Relaxed structures from a DFT study of B on C's site at the Si core of the basal 90° Shockley partial in SiC (P63mc)

They can include metastable forms and reference structures, such as a clean host or a free molecule. Learned potentials proposed many of the starting structures, and made any amorphous part.

The defect in the dipole's cell (BC447Si448, charge +2, net moment 1 μB), relaxed in r2SCAN:
896
Lattice="19.5527 -20.1928 -1.5565 17.7566 20.1928 1.5522 0 0 12.3107" pbc="T T T"
Si 8.972 -2.383 -0.185
C 8.887 -5.5 -0.064
C 17.572 -17.962 -0.022
Si 19.37 -17.341 -0.014
C 19.453 -15.449 -0.014
Si 15.949 -14.78 -0.017
Si 21.244 -14.827 -0.014
C 15.973 -12.895 -0.015
C 21.282 -12.925 -0.014
Si 14.213 -12.257 -0.016
Si 19.513 -12.288 -0.013
Si 24.852 -12.32 -0.02
C 14.206 -10.389 -0.015
C 19.519 -10.397 -0.011
C 24.862 -10.409 -0.013
Si 12.431 -9.777 -0.017
Si 17.743 -9.762 -0.012
Si 23.08 -9.77 -0.011
Si 28.431 -9.773 -0.015
C 12.411 -7.907 -0.02
C 17.718 -7.871 -0.009
C 23.067 -7.859 -0.006
C 28.436 -7.841 -0.009
Si 8.881 -7.346 -0.037
Si 14.17 -7.275 -0.012
Si 19.486 -7.245 -0.006
Si 24.847 -7.226 -0.005
Si 30.225 -7.211 -0.015
C 14.129 -5.4 -0.007
C 19.434 -5.354 -0.002
C 24.814 -5.317 0.001
C 30.242 -5.282 -0.018
Si 10.642 -4.882 -0.018
Si 5.404 -4.811 -0.022
Si 15.873 -4.745 -0.002
Si 21.197 -4.718 0
Si 26.598 -4.672 0.013
Si 32.064 -4.686 -0.014
C 10.651 -3.052 -0.007
C 5.484 -2.925 -0.02
C 15.777 -2.855 0.008
C 21.09 -2.819 0.003
C 26.531 -2.76 0.042
C 32.127 -2.769 -0.02
Si 13.989 -2.251 0.008
Si 3.783 -2.239 0.008
Si 19.269 -2.204 0.006
Si 24.666 -2.163 0.024
Si 30.334 -2.105 -0.027
C 13.792 -0.364 0.033
C 19.076 -0.317 0.013
C 24.396 -0.263 0.03
C 35.992 -0.301 -0.013
Si 22.566 0.352 0.026
C 4.048 -0.347 0.068
Si 5.929 0.242 0.121
Si 11.995 0.23 0.074
Si 9.407 0.205 1.203
C 8.068 -3.026 1.362
C 8.971 2.095 1.413
C 20.225 -17.981 1.528
C 22.118 -15.47 1.527
C 16.805 -15.428 1.521
Si 23.92 -14.857 1.521
Si 18.587 -14.806 1.523
C 13.331 -12.866 1.523
C 18.623 -12.911 1.525
C 23.952 -12.946 1.521
Si 16.861 -12.273 1.524
Si 22.178 -12.303 1.525
C 11.55 -10.398 1.523
C 16.86 -10.393 1.526
C 22.187 -10.403 1.528
C 27.538 -10.418 1.523
Si 9.773 -9.796 1.52
Si 15.086 -9.766 1.525
Si 20.406 -9.767 1.529
Si 25.757 -9.771 1.526
C 9.763 -7.936 1.509
C 15.062 -7.886 1.526
C 20.386 -7.867 1.532
C 25.754 -7.848 1.533
Si 11.528 -7.316 1.525
Si 16.823 -7.253 1.53
Si 22.161 -7.24 1.534
Si 27.54 -7.208 1.535
C 6.252 -5.454 1.514
C 11.507 -5.458 1.53
C 16.772 -5.369 1.536
C 22.113 -5.342 1.539
C 27.535 -5.284 1.545
Si 8.026 -4.873 1.456
Si 13.24 -4.781 1.532
Si 18.525 -4.729 1.539
Si 23.884 -4.704 1.541
Si 29.353 -4.654 1.531
C 2.879 -2.871 1.539
C 13.168 -2.892 1.546
C 18.418 -2.834 1.545
C 23.78 -2.8 1.548
C 29.385 -2.728 1.526
Si 6.368 -2.357 1.525
Si 11.395 -2.307 1.528
Si 16.613 -2.216 1.549
Si 21.944 -2.193 1.546
Si 33.094 -2.17 1.52
C 1.333 -0.317 1.546
C 21.73 -0.304 1.548
C 33.334 -0.274 1.49
Si 35.151 0.342 1.517
Si 25.199 0.469 1.549
Si 29.896 0.506 1.489
C 3.349 2.192 1.548
C 30.077 2.353 1.537
Si 5.182 2.793 1.543
Si 10.757 2.756 1.517
Si 31.873 2.928 1.531
C 5.248 4.693 1.534
C 10.692 4.658 1.532
C 16.077 4.711 1.546
C 21.412 4.744 1.549
C 31.926 4.802 1.533
Si 7.057 5.301 1.508
Si 12.473 5.314 1.542
Si 17.844 5.355 1.547
Si 28.439 5.484 1.539
C 7.077 7.223 1.527
C 12.446 7.225 1.542
C 17.803 7.249 1.545
C 23.127 7.276 1.545
C 28.431 7.338 1.536
Si 10.656 7.848 1.538
Si 16.015 7.87 1.544
Si 21.346 7.887 1.544
Si 26.655 7.93 1.542
C 10.657 9.769 1.542
C 16.007 9.765 1.544
C 21.331 9.763 1.542
C 26.645 9.784 1.535
Si 14.228 10.402 1.544
Si 19.558 10.396 1.543
Si 24.867 10.389 1.538
C 14.246 12.312 1.546
C 19.569 12.287 1.543
C 24.864 12.254 1.533
Si 16.036 12.93 1.545
Si 21.344 12.9 1.541
C 16.085 14.827 1.546
C 21.384 14.781 1.541
Si 17.884 15.45 1.547
Si 16.242 17.995 1.547
Si 27.519 -2.18 1.578
C 11.158 -0.419 1.595
C 16.407 -0.331 1.567
Si 3.147 0.301 1.564
Si 14.578 0.286 1.589
Si 19.915 0.325 1.551
C 14.393 2.178 1.554
C 19.749 2.216 1.55
C 25.001 2.314 1.56
Si 16.163 2.822 1.551
Si 21.488 2.863 1.55
Si 26.717 2.989 1.595
C 26.687 4.839 1.556
Si 23.158 5.4 1.55
C 17.99 17.348 1.552
B 27.616 -0.222 1.723
C 6.742 -0.523 1.757
C 8.275 -0.526 2.47
Si 8.805 -2.355 2.905
Si 8.88 -7.333 3.044
C 8.875 -5.475 3.019
Si 10.615 -4.825 3.05
C 30.733 -0.226 2.971
Si 32.529 0.377 3.025
Si 7.944 2.716 2.971
C 7.956 4.638 3.026
C 17.566 -17.962 3.056
Si 19.365 -17.34 3.063
C 19.45 -15.449 3.063
Si 15.956 -14.772 3.061
Si 21.242 -14.826 3.064
C 15.978 -12.89 3.063
C 21.28 -12.925 3.064
Si 14.214 -12.262 3.064
Si 19.512 -12.289 3.065
Si 24.854 -12.322 3.058
C 14.208 -10.394 3.065
C 19.518 -10.398 3.067
C 24.864 -10.41 3.065
Si 12.434 -9.782 3.062
Si 17.742 -9.764 3.067
Si 23.08 -9.771 3.067
Si 28.431 -9.772 3.064
C 12.417 -7.918 3.058
C 17.717 -7.872 3.069
C 23.067 -7.86 3.072
C 28.436 -7.841 3.073
Si 14.172 -7.276 3.063
Si 19.486 -7.246 3.072
Si 24.847 -7.227 3.073
Si 30.226 -7.211 3.072
C 14.132 -5.401 3.066
C 19.433 -5.355 3.077
C 24.813 -5.319 3.079
C 30.243 -5.283 3.077
Si 5.404 -4.816 3.063
Si 15.873 -4.743 3.075
Si 21.195 -4.719 3.079
Si 26.596 -4.67 3.089
Si 32.069 -4.692 3.069
C 5.49 -2.94 3.072
C 10.573 -2.932 3.058
C 15.773 -2.85 3.084
C 21.087 -2.822 3.085
C 26.525 -2.759 3.103
C 32.141 -2.786 3.067
Si 3.778 -2.248 3.078
Si 13.98 -2.245 3.09
Si 19.268 -2.204 3.085
Si 24.669 -2.171 3.076
Si 30.361 -2.11 3.051
C 3.966 -0.351 3.107
C 13.707 -0.364 3.145
C 19.073 -0.318 3.086
C 24.418 -0.273 3.059
C 35.984 -0.3 3.066
Si 5.763 0.239 3.145
Si 0.496 0.321 3.088
Si 17.26 0.312 3.095
Si 22.565 0.351 3.071
C 6.067 2.129 3.066
C 11.669 2.12 3.088
C 17.086 2.204 3.088
C 22.388 2.237 3.087
C 32.698 2.266 3.061
Si 2.486 2.828 3.089
Si 13.46 2.782 3.093
Si 18.838 2.842 3.085
Si 24.106 2.912 3.102
Si 34.486 2.878 3.067
Si 29.291 3.043 3.096
C 13.383 4.68 3.083
C 18.753 4.727 3.085
C 24.053 4.781 3.091
C 29.31 4.88 3.076
Si 9.761 5.275 3.066
Si 15.162 5.335 3.085
Si 20.509 5.373 3.085
Si 25.795 5.45 3.093
Si 31.082 5.461 3.075
C 9.759 7.204 3.076
C 15.126 7.238 3.084
C 20.47 7.259 3.083
C 25.777 7.312 3.081
Si 7.978 7.853 3.07
Si 13.335 7.859 3.083
Si 18.686 7.878 3.083
Si 23.999 7.906 3.081
Si 29.316 7.937 3.077
C 13.331 9.767 3.083
C 18.673 9.764 3.082
C 23.985 9.77 3.078
Si 11.551 10.415 3.081
Si 16.898 10.4 3.082
Si 22.211 10.392 3.08
C 11.562 12.344 3.084
C 16.915 12.299 3.083
C 22.215 12.27 3.079
Si 18.696 12.918 3.082
Si 23.987 12.872 3.072
Si 13.36 12.952 3.082
C 18.746 14.809 3.084
C 13.396 14.86 3.082
Si 20.533 15.428 3.083
Si 15.21 15.469 3.084
C 15.305 17.371 3.083
Si 18.902 17.979 3.091
Si 11.824 0.221 3.19
C 27.553 2.421 3.163
Si 27.841 0.612 3.508
Si 8.338 0.213 4.293
C 8.054 -3.004 4.496
Si 29.959 0.558 4.474
C 8.798 2.08 4.503
C 20.224 -17.979 4.601
Si 22.036 -17.362 4.607
C 22.117 -15.468 4.601
C 16.804 -15.43 4.6
Si 23.919 -14.855 4.596
Si 18.587 -14.807 4.603
C 13.325 -12.878 4.601
C 18.623 -12.912 4.604
C 23.952 -12.945 4.597
Si 16.86 -12.274 4.604
Si 22.178 -12.302 4.602
C 11.551 -10.399 4.6
C 16.859 -10.393 4.605
C 22.188 -10.402 4.606
C 27.537 -10.418 4.6
Si 9.773 -9.797 4.595
Si 15.086 -9.765 4.603
Si 20.407 -9.766 4.606
Si 25.758 -9.769 4.605
C 9.764 -7.938 4.582
C 15.061 -7.884 4.604
C 20.388 -7.865 4.61
C 25.755 -7.845 4.611
Si 11.527 -7.313 4.588
Si 16.822 -7.253 4.608
Si 22.163 -7.237 4.612
Si 27.54 -7.203 4.615
C 6.253 -5.46 4.596
C 11.506 -5.452 4.582
C 16.771 -5.368 4.613
C 22.118 -5.336 4.618
C 27.527 -5.269 4.629
Si 8.017 -4.864 4.555
Si 13.246 -4.792 4.606
Si 18.524 -4.728 4.617
Si 23.892 -4.696 4.62
Si 29.325 -4.62 4.606
C 2.881 -2.865 4.619
C 13.183 -2.913 4.617
C 18.416 -2.834 4.623
C 23.8 -2.785 4.628
C 29.312 -2.63 4.598
Si 11.414 -2.361 4.628
Si 6.372 -2.298 4.608
Si 16.613 -2.216 4.624
Si 21.949 -2.19 4.623
Si 33.103 -2.173 4.597
C 1.348 -0.318 4.635
C 16.419 -0.33 4.631
C 21.728 -0.301 4.61
C 33.321 -0.276 4.582
Si 14.603 0.288 4.645
Si 19.906 0.327 4.621
Si 35.142 0.342 4.602
Si 25.122 0.384 4.634
C 3.364 2.186 4.631
C 14.409 2.181 4.627
C 19.742 2.217 4.625
C 24.978 2.279 4.642
C 30.147 2.402 4.61
Si 10.688 2.683 4.601
Si 5.202 2.778 4.626
Si 16.171 2.825 4.626
Si 21.479 2.865 4.622
Si 31.901 2.953 4.608
C 10.659 4.617 4.612
C 5.255 4.682 4.615
C 16.081 4.713 4.623
C 21.409 4.745 4.623
C 31.943 4.819 4.611
C 26.668 4.854 4.645
Si 7.065 5.288 4.588
Si 12.456 5.294 4.619
Si 17.847 5.356 4.623
Si 23.152 5.41 4.622
Si 28.432 5.474 4.624
C 7.08 7.215 4.604
C 12.438 7.214 4.619
C 17.805 7.25 4.622
C 23.124 7.283 4.62
C 28.43 7.332 4.618
Si 10.654 7.849 4.615
Si 16.016 7.87 4.621
Si 21.344 7.889 4.621
Si 26.654 7.927 4.62
C 10.657 9.769 4.618
C 16.007 9.766 4.621
C 21.329 9.765 4.619
C 26.644 9.781 4.612
Si 14.228 10.404 4.62
Si 19.557 10.396 4.621
Si 24.867 10.391 4.615
C 14.245 12.315 4.62
C 19.568 12.286 4.621
C 24.865 12.258 4.61
Si 16.036 12.931 4.621
Si 21.343 12.899 4.619
C 16.084 14.828 4.622
C 21.383 14.779 4.62
Si 17.883 15.452 4.623
C 17.989 17.351 4.628
Si 16.239 17.996 4.623
Si 27.371 -2.097 4.66
C 6.591 -0.403 4.687
Si 3.174 0.296 4.663
Si 26.673 3.009 4.667
C 11.028 -0.532 4.839
C 26.875 -0.246 4.822
C 9.484 -0.553 5.514
Si 8.972 -2.383 5.971
C 17.575 -17.963 6.133
Si 19.371 -17.341 6.14
C 19.454 -15.45 6.141
Si 15.946 -14.785 6.138
Si 21.245 -14.827 6.142
C 15.971 -12.898 6.14
C 21.282 -12.925 6.142
Si 14.211 -12.261 6.139
Si 19.514 -12.288 6.142
Si 24.852 -12.32 6.136
C 14.205 -10.392 6.14
C 19.519 -10.397 6.144
C 24.863 -10.408 6.143
Si 12.431 -9.777 6.138
Si 17.743 -9.762 6.144
Si 23.081 -9.767 6.145
Si 28.432 -9.774 6.14
C 12.411 -7.907 6.135
C 17.718 -7.871 6.147
C 23.071 -7.854 6.15
C 28.439 -7.844 6.148
Si 8.88 -7.346 6.119
Si 14.17 -7.274 6.143
Si 19.486 -7.244 6.149
Si 30.229 -7.214 6.138
C 8.887 -5.5 6.091
C 14.129 -5.399 6.149
C 30.249 -5.289 6.132
Si 10.642 -4.881 6.137
Si 5.404 -4.81 6.133
Si 32.071 -4.692 6.139
C 10.652 -3.052 6.148
C 5.484 -2.925 6.136
C 32.143 -2.78 6.131
Si 30.359 -2.115 6.117
C 35.988 -0.302 6.138
C 30.624 -0.213 6.063
Si 32.493 0.381 6.112
C 11.696 2.122 6.144
C 32.697 2.263 6.143
Si 7.955 2.72 6.091
Si 34.486 2.875 6.15
C 7.96 4.641 6.126
Si 9.762 5.278 6.146
Si 7.978 7.853 6.147
Si 24.853 -7.219 6.151
C 19.433 -5.353 6.155
C 24.823 -5.302 6.16
Si 15.873 -4.745 6.153
Si 21.196 -4.717 6.156
Si 26.611 -4.649 6.184
C 15.777 -2.854 6.163
C 21.086 -2.817 6.161
C 26.557 -2.707 6.239
Si 13.99 -2.251 6.163
Si 3.783 -2.239 6.164
Si 19.265 -2.202 6.162
Si 24.653 -2.154 6.187
C 13.794 -0.364 6.189
C 4.047 -0.347 6.223
C 19.071 -0.314 6.167
C 24.289 -0.272 6.154
Si 11.995 0.23 6.23
Si 0.489 0.323 6.16
Si 17.25 0.312 6.175
Si 22.502 0.357 6.164
C 6.098 2.138 6.183
C 17.082 2.203 6.169
C 22.365 2.244 6.166
C 27.524 2.366 6.209
Si 13.473 2.794 6.157
Si 18.836 2.841 6.166
Si 24.077 2.937 6.153
Si 29.286 2.975 6.16
C 13.389 4.687 6.158
C 18.752 4.727 6.163
C 24.041 4.798 6.162
C 29.298 4.835 6.158
Si 15.166 5.338 6.16
Si 20.508 5.373 6.163
Si 31.072 5.443 6.151
Si 25.786 5.463 6.173
C 9.76 7.206 6.153
C 15.128 7.24 6.16
C 20.47 7.259 6.161
C 25.773 7.32 6.162
Si 13.336 7.858 6.157
Si 18.686 7.878 6.161
Si 23.995 7.91 6.16
Si 29.315 7.938 6.154
C 13.333 9.765 6.158
C 18.673 9.764 6.16
C 23.983 9.772 6.155
Si 11.554 10.41 6.158
Si 16.897 10.399 6.16
Si 22.209 10.393 6.158
C 11.568 12.333 6.16
C 16.914 12.299 6.16
C 22.214 12.271 6.157
Si 13.362 12.949 6.16
Si 18.696 12.919 6.16
Si 23.988 12.87 6.151
C 18.745 14.81 6.161
C 13.403 14.854 6.161
Si 20.533 15.431 6.161
Si 15.213 15.468 6.161
C 15.311 17.37 6.161
Si 18.903 17.98 6.17
Si 5.929 0.242 6.277
Si 27.234 0.565 6.453
Si 9.407 0.205 7.358
C 8.068 -3.026 7.517
Si 8.025 -4.873 7.612
C 33.34 -0.277 7.645
Si 29.929 0.422 7.647
Si 25.023 0.537 7.639
C 8.971 2.095 7.569
C 20.226 -17.981 7.683
C 22.118 -15.47 7.682
C 16.807 -15.428 7.675
Si 23.92 -14.857 7.676
Si 18.589 -14.805 7.678
C 13.329 -12.869 7.677
C 18.623 -12.911 7.68
C 23.952 -12.946 7.676
Si 16.861 -12.274 7.678
Si 22.178 -12.302 7.68
C 11.55 -10.398 7.677
C 16.86 -10.393 7.68
C 22.188 -10.401 7.683
C 27.538 -10.418 7.678
Si 9.773 -9.795 7.676
Si 15.086 -9.766 7.679
Si 20.407 -9.766 7.684
Si 25.758 -9.769 7.682
C 9.763 -7.935 7.665
C 15.062 -7.886 7.681
C 20.388 -7.865 7.688
C 25.758 -7.844 7.688
Si 11.528 -7.316 7.68
Si 16.823 -7.253 7.685
Si 22.163 -7.237 7.689
Si 27.545 -7.208 7.69
C 6.252 -5.454 7.67
C 11.507 -5.457 7.685
C 16.772 -5.368 7.691
C 22.115 -5.338 7.695
C 27.55 -5.282 7.7
Si 13.24 -4.781 7.687
Si 18.525 -4.727 7.694
Si 23.886 -4.696 7.698
Si 29.373 -4.666 7.685
C 2.878 -2.87 7.694
C 13.168 -2.892 7.701
C 18.417 -2.832 7.702
C 23.776 -2.794 7.706
C 29.434 -2.754 7.682
Si 6.368 -2.357 7.68
Si 11.395 -2.307 7.684
Si 16.612 -2.215 7.705
Si 21.938 -2.188 7.704
Si 33.103 -2.174 7.674
Si 27.635 -2.127 7.744
C 1.331 -0.317 7.7
C 16.408 -0.329 7.725
C 21.71 -0.298 7.709
Si 3.145 0.301 7.719
Si 14.579 0.287 7.745
Si 19.901 0.327 7.71
Si 35.153 0.34 7.672
C 3.349 2.191 7.703
C 14.394 2.179 7.71
C 19.74 2.218 7.707
C 30.086 2.303 7.695
C 24.937 2.371 7.714
Si 5.181 2.793 7.698
Si 10.757 2.756 7.672
Si 16.164 2.822 7.708
Si 21.476 2.869 7.706
Si 31.87 2.91 7.685
Si 26.68 3.013 7.743
C 5.248 4.693 7.69
C 10.692 4.658 7.687
C 16.077 4.711 7.702
C 21.407 4.747 7.705
C 31.923 4.79 7.689
C 26.672 4.855 7.715
Si 7.057 5.301 7.664
Si 12.474 5.314 7.697
Si 17.845 5.355 7.703
Si 23.15 5.409 7.706
Si 28.433 5.48 7.692
C 7.077 7.223 7.682
C 12.447 7.225 7.697
C 17.804 7.249 7.7
C 23.124 7.282 7.7
C 28.428 7.335 7.691
Si 10.656 7.848 7.693
Si 16.016 7.87 7.7
Si 21.343 7.889 7.7
Si 26.653 7.933 7.697
C 10.658 9.768 7.697
C 16.007 9.765 7.699
C 21.329 9.765 7.697
C 26.644 9.786 7.69
Si 14.228 10.402 7.698
Si 19.557 10.397 7.698
Si 24.865 10.39 7.693
C 14.246 12.312 7.699
C 19.568 12.287 7.698
C 24.863 12.254 7.689
Si 16.035 12.93 7.699
Si 21.343 12.901 7.696
C 16.085 14.827 7.7
C 21.383 14.781 7.696
Si 17.883 15.45 7.701
C 17.989 17.348 7.706
Si 16.241 17.995 7.7
C 11.158 -0.419 7.75
C 28.1 -0.242 7.847
C 6.742 -0.523 7.912
C 8.275 -0.526 8.626
Si 8.805 -2.355 9.061
C 30.78 -0.243 9.149
Si 7.944 2.716 9.127
C 17.568 -17.961 9.213
Si 19.367 -17.34 9.219
C 19.451 -15.448 9.218
Si 15.959 -14.769 9.215
Si 21.242 -14.825 9.219
C 15.98 -12.888 9.218
C 21.281 -12.924 9.219
Si 14.215 -12.26 9.217
Si 19.512 -12.288 9.219
Si 24.854 -12.322 9.213
C 14.208 -10.393 9.218
C 19.518 -10.397 9.222
C 24.864 -10.409 9.22
Si 12.434 -9.782 9.216
Si 17.742 -9.763 9.221
Si 23.082 -9.767 9.222
Si 28.432 -9.774 9.219
C 12.417 -7.917 9.213
C 17.718 -7.872 9.224
C 23.072 -7.854 9.227
C 28.439 -7.844 9.227
Si 8.88 -7.333 9.199
Si 14.172 -7.276 9.218
Si 19.486 -7.245 9.227
Si 24.853 -7.219 9.228
Si 30.229 -7.215 9.229
C 8.875 -5.475 9.174
C 14.132 -5.401 9.222
C 19.433 -5.353 9.232
C 24.825 -5.303 9.231
C 30.252 -5.29 9.235
Si 5.404 -4.816 9.219
Si 10.615 -4.825 9.205
Si 15.873 -4.743 9.23
Si 21.196 -4.717 9.235
Si 26.613 -4.651 9.227
Si 32.077 -4.699 9.226
C 5.489 -2.94 9.227
C 10.573 -2.932 9.213
C 15.773 -2.85 9.24
C 21.086 -2.818 9.243
C 32.161 -2.796 9.227
C 26.563 -2.709 9.222
Si 3.778 -2.248 9.234
Si 13.98 -2.245 9.245
Si 19.267 -2.203 9.243
Si 24.678 -2.151 9.216
Si 30.393 -2.122 9.217
C 24.413 -0.255 9.198
C 35.984 -0.3 9.224
Si 0.496 0.321 9.244
Si 22.55 0.36 9.232
Si 32.551 0.373 9.191
C 6.067 2.128 9.221
C 11.669 2.12 9.244
C 17.087 2.204 9.246
C 22.373 2.243 9.247
C 32.709 2.263 9.218
Si 2.487 2.828 9.245
Si 13.46 2.782 9.249
Si 18.838 2.843 9.246
Si 34.491 2.878 9.222
Si 29.294 3.028 9.227
C 7.956 4.638 9.181
C 13.384 4.68 9.239
C 18.753 4.728 9.243
C 29.307 4.869 9.224
Si 9.761 5.275 9.221
Si 15.163 5.335 9.241
Si 20.508 5.374 9.244
Si 25.786 5.466 9.248
Si 31.08 5.456 9.227
C 9.76 7.204 9.231
C 15.126 7.238 9.239
C 20.47 7.26 9.24
C 25.773 7.322 9.237
Si 7.978 7.853 9.225
Si 13.335 7.858 9.238
Si 18.686 7.878 9.239
Si 23.995 7.91 9.239
Si 29.316 7.939 9.229
C 13.332 9.767 9.238
C 18.673 9.765 9.237
C 23.983 9.772 9.234
Si 11.552 10.413 9.236
Si 16.897 10.4 9.238
Si 22.209 10.393 9.236
C 11.564 12.342 9.239
C 16.914 12.299 9.238
C 22.214 12.271 9.234
Si 13.362 12.95 9.237
Si 18.695 12.919 9.238
Si 23.987 12.873 9.227
C 18.745 14.809 9.239
C 13.4 14.855 9.237
Si 20.532 15.428 9.238
Si 15.213 15.467 9.239
C 15.311 17.369 9.238
Si 18.9 17.979 9.246
C 3.965 -0.351 9.262
C 13.707 -0.363 9.3
C 19.076 -0.316 9.251
Si 5.762 0.239 9.3
Si 11.824 0.221 9.346
Si 17.262 0.312 9.255
C 27.543 2.392 9.275
Si 24.08 2.936 9.268
C 24.043 4.799 9.253
Si 27.877 0.587 9.534
Si 8.338 0.213 10.449
Si 29.978 0.574 10.613
C 9.764 -7.938 10.737
Si 11.527 -7.313 10.744
C 11.506 -5.452 10.738
Si 8.017 -4.864 10.711
C 8.054 -3.004 10.651
C 8.798 2.08 10.658
Si 7.065 5.288 10.743
C 20.224 -17.979 10.757
Si 22.036 -17.362 10.763
C 22.117 -15.468 10.756
C 16.805 -15.428 10.755
Si 23.919 -14.855 10.751
Si 18.588 -14.806 10.758
C 13.329 -12.869 10.756
C 18.623 -12.912 10.759
C 23.952 -12.945 10.752
Si 16.861 -12.272 10.758
Si 22.178 -12.302 10.757
C 11.551 -10.398 10.755
C 16.86 -10.392 10.76
C 22.188 -10.402 10.76
C 27.538 -10.418 10.755
Si 9.774 -9.797 10.751
Si 15.086 -9.764 10.758
Si 20.407 -9.766 10.761
Si 25.758 -9.77 10.759
C 15.061 -7.884 10.759
C 20.389 -7.864 10.765
C 25.756 -7.845 10.765
Si 16.823 -7.253 10.763
Si 22.165 -7.236 10.767
Si 27.54 -7.204 10.765
C 6.253 -5.46 10.751
C 16.771 -5.368 10.768
C 22.121 -5.334 10.771
C 27.528 -5.27 10.772
Si 13.246 -4.792 10.761
Si 18.524 -4.728 10.772
Si 23.895 -4.691 10.772
Si 29.327 -4.624 10.761
C 2.881 -2.865 10.774
C 13.182 -2.913 10.772
C 18.416 -2.835 10.779
C 23.81 -2.777 10.773
C 29.317 -2.633 10.752
Si 11.414 -2.361 10.784
Si 6.372 -2.298 10.763
Si 16.613 -2.217 10.78
Si 21.957 -2.189 10.778
Si 33.106 -2.173 10.76
Si 27.381 -2.115 10.808
C 6.59 -0.403 10.842
C 1.348 -0.318 10.792
C 16.419 -0.331 10.789
C 21.756 -0.299 10.784
C 26.901 -0.252 10.842
C 33.328 -0.275 10.751
Si 3.174 0.296 10.819
Si 14.603 0.288 10.802
Si 19.92 0.327 10.786
Si 35.148 0.343 10.764
Si 25.141 0.396 10.773
C 3.364 2.186 10.787
C 14.409 2.181 10.783
C 19.746 2.217 10.786
C 24.986 2.285 10.785
C 30.155 2.416 10.753
Si 10.687 2.683 10.756
Si 5.202 2.778 10.782
Si 16.171 2.825 10.783
Si 21.483 2.863 10.79
Si 26.678 3.018 10.782
Si 31.909 2.959 10.756
C 10.659 4.617 10.767
C 5.255 4.683 10.77
C 16.081 4.713 10.779
C 21.41 4.744 10.784
C 31.947 4.825 10.764
C 26.672 4.858 10.784
Si 12.456 5.293 10.774
Si 17.847 5.356 10.78
Si 23.153 5.411 10.789
Si 28.435 5.481 10.768
C 7.08 7.215 10.76
C 12.439 7.214 10.774
C 17.805 7.25 10.778
C 23.124 7.283 10.78
C 28.43 7.336 10.769
Si 10.654 7.849 10.771
Si 16.016 7.87 10.777
Si 21.344 7.89 10.779
Si 26.654 7.929 10.775
C 10.658 9.769 10.774
C 16.007 9.766 10.776
C 21.329 9.765 10.775
C 26.643 9.783 10.768
Si 14.229 10.404 10.776
Si 19.556 10.397 10.776
Si 24.867 10.392 10.771
C 14.245 12.314 10.777
C 19.568 12.286 10.776
C 24.865 12.259 10.766
Si 16.036 12.931 10.777
Si 21.343 12.899 10.774
C 16.084 14.828 10.778
C 21.382 14.78 10.775
Si 17.884 15.451 10.779
C 17.989 17.351 10.785
Si 16.239 17.995 10.78
C 11.028 -0.532 10.994
C 9.484 -0.553 11.669
C 30.594 -0.195 12.232
Si 7.955 2.72 12.246
Si 0.491 0.323 12.317
Si 17.253 0.311 12.331
Si 32.491 0.39 12.274
Si 27.501 0.6 12.348
C 6.098 2.138 12.338
C 11.696 2.122 12.3
C 17.084 2.203 12.325
C 22.39 2.238 12.327
C 32.693 2.271 12.3
C 27.552 2.407 12.31
Si 13.472 2.794 12.312
Si 18.838 2.84 12.324
Si 24.109 2.914 12.324
Si 34.486 2.878 12.305
Si 29.307 3.021 12.292
C 7.959 4.641 12.281
C 13.388 4.687 12.314
C 18.753 4.726 12.32
C 24.054 4.782 12.323
C 29.307 4.864 12.306
Si 9.762 5.278 12.301
Si 15.165 5.338 12.316
Si 20.509 5.372 12.321
Si 25.795 5.452 12.328
Si 31.081 5.457 12.303
C 9.76 7.206 12.308
C 15.128 7.24 12.315
C 20.47 7.258 12.317
C 25.777 7.313 12.317
Si 7.978 7.853 12.302
Si 13.336 7.858 12.312
Si 18.686 7.878 12.317
Si 23.998 7.907 12.317
Si 29.316 7.94 12.308
C 13.333 9.765 12.314
C 18.673 9.764 12.316
C 23.985 9.77 12.311
Si 11.554 10.41 12.314
Si 16.897 10.399 12.316
Si 22.211 10.392 12.313
C 11.568 12.333 12.319
C 16.914 12.299 12.316
C 22.215 12.27 12.312
Si 13.363 12.949 12.319
Si 18.696 12.919 12.316
Si 23.988 12.87 12.307
C 18.745 14.81 12.317
C 13.403 14.854 12.322
Si 20.533 15.43 12.317
Si 15.214 15.468 12.319
C 15.312 17.37 12.321
Si 18.903 17.98 12.327
